Relaxed structures: R-3m LiPb(10-11) on Cmce Ta3I7(001)

9 cells of LiPb(10-11) on 1 of Ta3I7(001), with [01-1-1] along [1-10]; the film is strained by +1.1% and −2.2% in the plane and +0.9% along its normal. The learned potential PET-MAD placed the film on the substrate, for up to three pairs of terminations. DFT then relaxed up to 6 Å on each side of the interface, with the rest of the substrate held and the rest of the film rigid, and the same atoms of each slab alone.

The interface (56 I, 36 Li, 36 Pb and 24 Ta atoms), relaxed in r2SCAN+rVV10:
152
Lattice="10.5116 0 0 0.3796 10.5048 0 0 0 53.76" pbc="T T F"
I 1.857 9.152 7.079
I 9.625 6.599 7.27
I 0.45 2.342 7.408
I 8.55 10.258 7.407
Ta 10.327 8.824 9.072
Ta 1.569 0.478 9.171
Ta 9.437 1.113 9.512
I 4.07 9.453 10.177
I 1.393 6.817 10.265
I 2.848 2.674 10.368
I 8.09 7.811 10.427
I 6.852 1.134 10.639
I 9.53 3.704 10.616
Ta 1.444 9.395 11.354
Ta 0.562 1.659 11.77
Ta 9.217 9.992 11.762
I 4.076 6.673 13.386
I 2.313 0.276 13.465
I 10.531 8.203 13.465
I 1.293 4.109 13.587
I 6.738 9.361 13.587
I 5.086 2.951 13.709
I 7.759 5.529 13.709
I 9.142 1.42 13.788
Ta 3.782 4.746 15.412
Ta 6.012 6.897 15.412
Ta 6.51 4.149 15.817
I 1.784 6.363 16.56
I 4.468 8.952 16.56
I 2.645 2.551 16.736
I 8.246 7.953 16.736
I 6.423 1.553 16.912
I 9.107 4.142 16.912
Ta 4.381 6.356 17.655
Ta 4.88 3.608 18.06
Ta 7.109 5.759 18.06
I 1.749 9.085 19.685
I 3.132 4.976 19.764
I 5.805 7.554 19.764
I 4.153 1.143 19.886
I 9.599 6.396 19.886
I 0.36 2.302 20.007
I 8.578 10.228 20.007
I 6.815 3.832 20.086
Ta 1.664 0.506 21.711
Ta 10.325 8.86 21.711
Ta 9.447 1.104 22.116
I 1.357 6.805 22.859
I 4.042 9.394 22.859
I 2.8 2.701 23.035
I 8.091 7.804 23.035
I 6.85 1.11 23.211
I 9.534 3.7 23.211
Ta 1.444 9.401 23.954
Ta 0.566 1.644 24.359
Ta 9.227 9.999 24.359
I 4.076 6.673 25.983
I 2.313 0.276 26.062
I 10.531 8.203 26.062
I 1.293 4.109 26.184
I 6.738 9.361 26.184
I 5.086 2.951 26.306
I 7.759 5.529 26.306
I 9.142 1.42 26.385
Ta 3.689 4.729 27.952
Ta 6.026 6.954 27.981
Ta 6.463 4.174 28.407
I 1.67 6.381 29.142
I 4.518 9.002 29.32
I 2.597 2.524 29.446
I 8.302 7.954 29.447
I 6.366 1.554 29.595
I 9.063 4.175 29.629
Ta 4.394 6.255 29.974
Ta 4.858 3.697 30.586
Ta 6.967 5.767 30.593
I 3.116 5.04 32.499
I 6.788 3.724 32.729
I 6.417 7.584 32.802
I 2.749 0.398 32.898
Li 1.36 9.223 34.542
Li 1.089 5.494 34.632
Li 1.034 1.924 34.652
Li 7.894 5.675 34.734
Li 8.098 8.989 34.672
Li 4.576 9.158 34.695
Li 4.248 1.903 34.82
Li 7.904 2.01 34.816
Li 4.596 5.612 34.793
Pb 9.923 7.322 36.205
Pb 9.611 0.235 36.268
Pb 9.743 3.807 36.257
Pb 6.105 0.261 36.413
Pb 2.775 7.323 36.369
Pb 2.641 3.768 36.462
Pb 6.21 3.783 36.551
Pb 6.328 7.333 36.61
Pb 2.494 0.259 36.677
Li 0.941 5.569 38.049
Li 4.392 2.021 38.134
Li 7.974 1.996 38.051
Li 0.748 2.063 38.116
Li 4.419 5.542 38.111
Li 8.141 5.553 38.071
Li 1.012 8.96 38.109
Li 8.254 9.06 38.056
Li 4.62 9.033 38.171
Pb 2.553 0.279 39.812
Pb 6.057 0.279 39.812
Pb 9.56 0.279 39.812
Pb 2.679 3.781 39.812
Pb 6.183 3.781 39.812
Pb 9.687 3.781 39.812
Pb 2.806 7.282 39.812
Pb 6.31 7.282 39.812
Pb 9.813 7.282 39.812
Li 0.869 2.035 41.588
Li 4.373 2.035 41.588
Li 7.877 2.035 41.588
Li 0.995 5.536 41.588
Li 4.499 5.536 41.588
Li 8.003 5.536 41.588
Li 1.122 9.038 41.588
Li 4.626 9.038 41.588
Li 8.13 9.038 41.588
Pb 2.558 0.286 43.34
Pb 6.062 0.286 43.34
Pb 9.566 0.286 43.34
Pb 2.685 3.788 43.34
Pb 6.189 3.788 43.34
Pb 9.692 3.788 43.34
Pb 2.811 7.289 43.34
Pb 6.315 7.289 43.34
Pb 9.819 7.289 43.34
Li 0.869 2.038 44.957
Li 4.373 2.038 44.957
Li 7.877 2.038 44.957
Li 0.996 5.539 44.957
Li 4.499 5.539 44.957
Li 8.003 5.539 44.957
Li 1.122 9.041 44.957
Li 4.626 9.041 44.957
Li 8.13 9.041 44.957
Pb 2.552 0.285 46.712
Pb 6.056 0.285 46.712
Pb 9.56 0.285 46.712
Pb 2.679 3.786 46.712
Pb 6.183 3.786 46.712
Pb 9.687 3.786 46.712
Pb 2.805 7.288 46.712
Pb 6.309 7.288 46.712
Pb 9.813 7.288 46.712

The strained slab of R-3m LiPb(10-11) alone (36 Li and 36 Pb atoms), relaxed in r2SCAN+rVV10:
72
Lattice="10.5116 0 0 0.3796 10.5048 0 0 0 25.6" pbc="T T F"
Li 0.848 2.028 6.776
Li 4.352 2.028 6.776
Li 7.856 2.028 6.776
Li 0.975 5.53 6.776
Li 4.479 5.53 6.776
Li 7.982 5.53 6.776
Li 1.101 9.031 6.776
Li 4.605 9.031 6.776
Li 8.109 9.031 6.776
Pb 2.537 0.278 8.337
Pb 6.041 0.278 8.337
Pb 9.545 0.278 8.337
Pb 2.664 3.779 8.337
Pb 6.168 3.779 8.337
Pb 9.671 3.779 8.337
Pb 2.79 7.281 8.337
Pb 6.294 7.281 8.337
Pb 9.798 7.281 8.337
Li 0.85 2.029 10.077
Li 4.354 2.029 10.077
Li 7.858 2.029 10.077
Li 0.977 5.53 10.077
Li 4.48 5.53 10.077
Li 7.984 5.53 10.077
Li 1.103 9.032 10.077
Li 4.607 9.032 10.077
Li 8.111 9.032 10.077
Pb 2.538 0.278 11.847
Pb 6.042 0.278 11.847
Pb 9.546 0.278 11.847
Pb 2.665 3.779 11.847
Pb 6.169 3.779 11.847
Pb 9.673 3.779 11.847
Pb 2.792 7.281 11.847
Pb 6.295 7.281 11.847
Pb 9.799 7.281 11.847
Li 0.855 2.033 13.623
Li 4.359 2.033 13.623
Li 7.862 2.033 13.623
Li 0.981 5.535 13.623
Li 4.485 5.535 13.623
Li 7.989 5.535 13.623
Li 1.108 9.036 13.623
Li 4.612 9.036 13.623
Li 8.115 9.036 13.623
Pb 2.544 0.285 15.374
Pb 6.048 0.285 15.374
Pb 9.552 0.285 15.374
Pb 2.67 3.786 15.374
Pb 6.174 3.786 15.374
Pb 9.678 3.786 15.374
Pb 2.797 7.288 15.374
Pb 6.301 7.288 15.374
Pb 9.805 7.288 15.374
Li 0.855 2.036 16.991
Li 4.359 2.036 16.991
Li 7.862 2.036 16.991
Li 0.981 5.538 16.991
Li 4.485 5.538 16.991
Li 7.989 5.538 16.991
Li 1.108 9.039 16.991
Li 4.612 9.039 16.991
Li 8.116 9.039 16.991
Pb 2.538 0.283 18.747
Pb 6.042 0.283 18.747
Pb 9.546 0.283 18.747
Pb 2.665 3.785 18.747
Pb 6.168 3.785 18.747
Pb 9.672 3.785 18.747
Pb 2.791 7.286 18.747
Pb 6.295 7.286 18.747
Pb 9.799 7.286 18.747

The interface (56 I, 36 Li, 36 Pb and 24 Ta atoms), relaxed in r2SCAN+rVV10:
152
Lattice="10.5116 0 0 0.3796 10.5048 0 0 0 53.76" pbc="T T F"
I 1.857 9.152 6.629
I 9.625 6.599 6.819
I 0.45 2.342 6.957
I 8.55 10.258 6.956
Ta 10.327 8.824 8.621
Ta 1.569 0.478 8.72
Ta 9.437 1.113 9.061
I 4.07 9.453 9.726
I 1.393 6.817 9.815
I 2.848 2.674 9.917
I 8.09 7.811 9.976
I 6.852 1.134 10.188
I 9.53 3.704 10.165
Ta 1.444 9.395 10.903
Ta 0.562 1.659 11.319
Ta 9.217 9.992 11.312
I 4.076 6.673 12.935
I 2.313 0.276 13.014
I 10.531 8.203 13.014
I 1.293 4.109 13.136
I 6.738 9.361 13.136
I 9.142 1.42 13.337
I 5.086 2.951 13.258
I 7.759 5.529 13.258
Ta 3.782 4.746 14.961
Ta 6.012 6.897 14.961
Ta 6.51 4.149 15.367
I 1.784 6.363 16.11
I 4.468 8.952 16.11
I 2.645 2.551 16.285
I 8.246 7.953 16.285
I 6.423 1.553 16.462
I 9.107 4.142 16.462
Ta 4.381 6.356 17.204
Ta 4.88 3.608 17.609
Ta 7.109 5.759 17.609
I 1.749 9.085 19.234
I 3.132 4.976 19.313
I 5.805 7.554 19.313
I 4.153 1.143 19.435
I 9.599 6.396 19.435
I 0.36 2.302 19.557
I 6.815 3.832 19.636
I 8.578 10.228 19.557
Ta 1.664 0.506 21.26
Ta 10.325 8.86 21.26
Ta 9.447 1.104 21.665
I 1.357 6.805 22.408
I 4.042 9.394 22.408
I 2.8 2.701 22.584
I 8.091 7.804 22.584
I 6.85 1.11 22.76
I 9.534 3.7 22.76
Ta 1.444 9.401 23.503
Ta 0.566 1.644 23.908
Ta 9.227 9.999 23.908
I 4.076 6.673 25.533
I 2.313 0.276 25.612
I 10.531 8.203 25.612
I 1.293 4.109 25.734
I 6.738 9.361 25.734
I 9.142 1.42 25.934
I 5.086 2.951 25.856
I 7.759 5.529 25.856
Ta 3.755 4.745 27.546
Ta 6.005 6.913 27.555
Ta 6.484 4.156 27.956
I 1.749 6.392 28.671
I 4.462 8.972 28.723
I 2.624 2.557 28.894
I 8.278 7.96 28.973
I 6.436 1.567 29.073
I 9.11 4.194 29.142
Ta 4.36 6.346 29.76
Ta 7.002 5.754 30.133
Ta 4.864 3.615 30.207
I 3.037 4.997 31.892
I 5.884 7.593 31.936
I 4.13 1.282 32.052
I 6.882 3.892 32.209
Pb 0.547 2.282 35.118
Pb 4.071 2.292 35.131
Pb 7.809 9.287 35.143
Pb 0.637 5.755 35.178
Pb 4.235 5.797 35.23
Pb 4.271 9.234 35.154
Pb 0.836 9.288 35.154
Pb 7.564 2.127 35.277
Pb 7.723 5.87 35.272
Li 5.668 0.477 36.996
Li 9.295 0.482 37.021
Li 2.269 0.554 36.96
Li 2.37 4.025 36.971
Li 5.912 4.008 36.975
Li 9.343 3.987 36.982
Li 2.463 7.489 36.987
Li 6.008 7.583 37.026
Li 9.537 7.591 37.015
Pb 7.541 2.233 38.601
Pb 0.57 2.277 38.572
Pb 4.056 2.282 38.648
Pb 0.668 5.751 38.583
Pb 4.192 5.762 38.592
Pb 7.691 5.784 38.597
Pb 0.842 9.287 38.6
Pb 4.274 9.265 38.594
Pb 7.809 9.292 38.615
Li 2.241 0.52 40.365
Li 5.745 0.52 40.365
Li 9.248 0.52 40.365
Li 2.367 4.022 40.365
Li 5.871 4.022 40.365
Li 9.375 4.022 40.365
Li 2.494 7.524 40.365
Li 5.998 7.524 40.365
Li 9.502 7.524 40.365
Pb 0.557 2.276 42.141
Pb 4.061 2.276 42.141
Pb 7.565 2.276 42.141
Pb 0.684 5.778 42.141
Pb 4.187 5.778 42.141
Pb 7.691 5.778 42.141
Pb 0.81 9.279 42.141
Pb 4.314 9.279 42.141
Pb 7.818 9.279 42.141
Li 2.253 0.532 43.888
Li 5.757 0.532 43.888
Li 9.261 0.532 43.888
Li 2.38 4.033 43.888
Li 5.883 4.033 43.888
Li 9.387 4.033 43.888
Li 2.506 7.535 43.888
Li 6.01 7.535 43.888
Li 9.514 7.535 43.888
Pb 0.561 2.283 45.646
Pb 4.065 2.283 45.646
Pb 7.569 2.283 45.646
Pb 0.687 5.784 45.646
Pb 4.191 5.784 45.646
Pb 7.695 5.784 45.646
Pb 0.814 9.286 45.646
Pb 4.318 9.286 45.646
Pb 7.822 9.286 45.646
Li 2.25 0.531 47.151
Li 5.754 0.531 47.151
Li 9.258 0.531 47.151
Li 2.376 4.033 47.151
Li 5.88 4.033 47.151
Li 9.384 4.033 47.151
Li 2.503 7.534 47.151
Li 6.007 7.534 47.151
Li 9.511 7.534 47.151

The strained slab of R-3m LiPb(10-11) alone (36 Li and 36 Pb atoms), relaxed in r2SCAN+rVV10:
72
Lattice="10.5116 0 0 0.3796 10.5048 0 0 0 25.6" pbc="T T F"
Pb 0.524 2.268 6.798
Pb 4.028 2.268 6.798
Pb 7.532 2.268 6.798
Pb 0.65 5.769 6.798
Pb 4.154 5.769 6.798
Pb 7.658 5.769 6.798
Pb 0.777 9.271 6.798
Pb 4.281 9.271 6.798
Pb 7.785 9.271 6.798
Li 2.214 0.517 8.595
Li 5.718 0.517 8.595
Li 9.221 0.517 8.595
Li 2.34 4.019 8.595
Li 5.844 4.019 8.595
Li 9.348 4.019 8.595
Li 2.467 7.52 8.595
Li 5.971 7.52 8.595
Li 9.474 7.52 8.595
Pb 0.526 2.268 10.202
Pb 4.03 2.268 10.202
Pb 7.534 2.268 10.202
Pb 0.652 5.77 10.202
Pb 4.156 5.77 10.202
Pb 7.66 5.77 10.202
Pb 0.779 9.271 10.202
Pb 4.283 9.271 10.202
Pb 7.787 9.271 10.202
Li 2.217 0.519 11.969
Li 5.721 0.519 11.969
Li 9.225 0.519 11.969
Li 2.344 4.02 11.969
Li 5.848 4.02 11.969
Li 9.352 4.02 11.969
Li 2.471 7.522 11.969
Li 5.974 7.522 11.969
Li 9.478 7.522 11.969
Pb 0.534 2.274 13.745
Pb 4.038 2.274 13.745
Pb 7.542 2.274 13.745
Pb 0.66 5.776 13.745
Pb 4.164 5.776 13.745
Pb 7.668 5.776 13.745
Pb 0.787 9.277 13.745
Pb 4.291 9.277 13.745
Pb 7.795 9.277 13.745
Li 2.23 0.53 15.493
Li 5.734 0.53 15.493
Li 9.238 0.53 15.493
Li 2.356 4.031 15.493
Li 5.86 4.031 15.493
Li 9.364 4.031 15.493
Li 2.483 7.533 15.493
Li 5.987 7.533 15.493
Li 9.491 7.533 15.493
Pb 0.538 2.281 17.25
Pb 4.042 2.281 17.25
Pb 7.545 2.281 17.25
Pb 0.664 5.783 17.25
Pb 4.168 5.783 17.25
Pb 7.672 5.783 17.25
Pb 0.791 9.284 17.25
Pb 4.295 9.284 17.25
Pb 7.798 9.284 17.25
Li 2.227 0.529 18.755
Li 5.731 0.529 18.755
Li 9.234 0.529 18.755
Li 2.353 4.031 18.755
Li 5.857 4.031 18.755
Li 9.361 4.031 18.755
Li 2.48 7.532 18.755
Li 5.983 7.532 18.755
Li 9.487 7.532 18.755
